Relaxed surfaces of Bi2GeSe4 (R3m)

Miller indices refer to the conventional cell with roughly a = 4.1 Å, c = 41.2 Å. A slab's termination, or an adsorbate's site, needn't be the most stable one. Unless it was free, the lattice is the bulk crystal's, which may come from another functional.

A (0001) slab (2 Bi, 1 Ge and 4 Se atoms), relaxed in r2SCAN+rVV10 with the first 3 atoms held:
7
Lattice="4.0681 0 0 -2.034 3.523 0 0 0 25.0297" pbc="T T F"
Se 2.034 1.174 10.66
Bi 0 0 12.287
Se 0 2.349 14.206
Se 0 0 7.225
Ge 0 2.349 8.436
Bi 2.034 1.174 16.19
Se 0 0 17.774

A (11-20) slab (12 Bi, 6 Ge and 24 Se atoms), relaxed in r2SCAN+rVV10:
42
Lattice="7.0461 0 0 2.3487 13.3319 0 0 0 24.6302" pbc="T T F"
Se 2.363 1.887 7.07
Bi 5.022 3.833 7.106
Se 7.238 5.313 7.066
Se 6.941 11.766 7.061
Bi 9.24 13.127 7.116
Se 2.24 8.338 7.642
Ge 4.346 9.512 7.63
Se 5.97 1.801 8.81
Bi 3.419 0.071 8.888
Bi 1.438 3.794 8.92
Se 3.801 5.314 9.01
Se 3.45 11.704 9.15
Se 5.696 8.342 9.438
Ge 8.076 9.573 9.4
Se 2.402 1.897 11.294
Se 6.982 11.778 11.28
Bi 4.887 3.898 11.388
Se 7.219 5.416 11.355
Se 2.239 8.362 11.387
Ge 4.565 9.608 11.37
Bi 9.331 13.325 11.44
Bi 1.364 3.898 13.243
Se 5.762 8.362 13.243
Bi 5.808 13.325 13.19
Se 5.925 1.897 13.337
Se 3.696 5.416 13.275
Ge 8.088 9.608 13.26
Se 3.459 11.778 13.35
Se 2.173 8.342 15.192
Ge 4.553 9.573 15.23
Se 6.973 11.704 15.48
Se 7.324 5.314 15.62
Bi 6.942 0.071 15.743
Bi 4.961 3.794 15.71
Se 2.447 1.801 15.821
Se 5.763 8.338 16.988
Ge 7.869 9.512 17
Bi 1.499 3.833 17.524
Bi 5.717 13.127 17.514
Se 5.886 1.887 17.56
Se 3.715 5.313 17.564
Se 3.418 11.766 17.569

A (1 0 -1 10) slab (8 Bi, 4 Ge and 16 Se atoms), relaxed in r2SCAN+rVV10 with the first 14 atoms held:
28
Lattice="4.0681 0 0 0 17.7665 0 0 0 24.1615" pbc="T T F"
Se 2.034 6.448 9.874
Bi 0 4.486 10.036
Se 2.034 2.199 10.487
Bi 0 17.749 10.874
Se 2.034 15.752 11.068
Se 2.034 11.625 11.573
Ge 0 13.321 11.644
Se 0 8.776 12.517
Bi 2.034 6.815 12.68
Se 0 4.527 13.13
Bi 2.034 2.311 13.518
Se 0 0.314 13.711
Se 0 13.954 14.216
Ge 2.034 15.65 14.288
Se 0 3.942 7.363
Bi 2.034 1.904 7.584
Se 0 17.581 8.024
Bi 2.034 15.095 8.345
Se 0 13.274 8.458
Se 0 9.434 9.155
Ge 2.034 10.934 9.168
Se 2.034 11.221 15.157
Bi 0 9.442 15.253
Se 2.034 6.916 15.714
Bi 0 4.916 15.947
Se 2.034 2.778 16.224
Ge 0 0.237 16.417
Se 2.034 16.369 16.681

A (10-14) slab (8 Bi, 4 Ge and 16 Se atoms), relaxed in r2SCAN+rVV10 with the first 10 atoms held:
28
Lattice="4.0681 0 0 0 14.1352 0 0 0 27.5616" pbc="T T F"
Se 2.034 9.847 11.628
Bi 0 11.771 12.195
Se 2.034 13.972 12.665
Bi 0 2.127 13.103
Se 2.034 4.006 13.686
Se 0 7.002 13.876
Ge 2.034 8.548 14.576
Se 0 11.018 14.951
Bi 2.034 12.942 15.518
Se 0 1.007 15.988
Se 0 4.649 7.81
Se 0 8.501 8.314
Ge 2.034 6.032 8.352
Bi 2.034 10.25 8.856
Se 0 12.676 9.505
Bi 2.034 0.675 9.856
Se 0 2.633 10.42
Se 2.034 5.846 10.863
Ge 0 7.433 11.318
Bi 2.034 3.384 16.54
Se 0 5.263 17.085
Se 2.034 8.333 17.061
Ge 0 9.947 17.436
Se 2.034 12.403 18.244
Bi 0 0.329 18.745
Se 2.034 2.324 19.314
Bi 0 4.862 19.863
Se 2.034 6.562 20.401
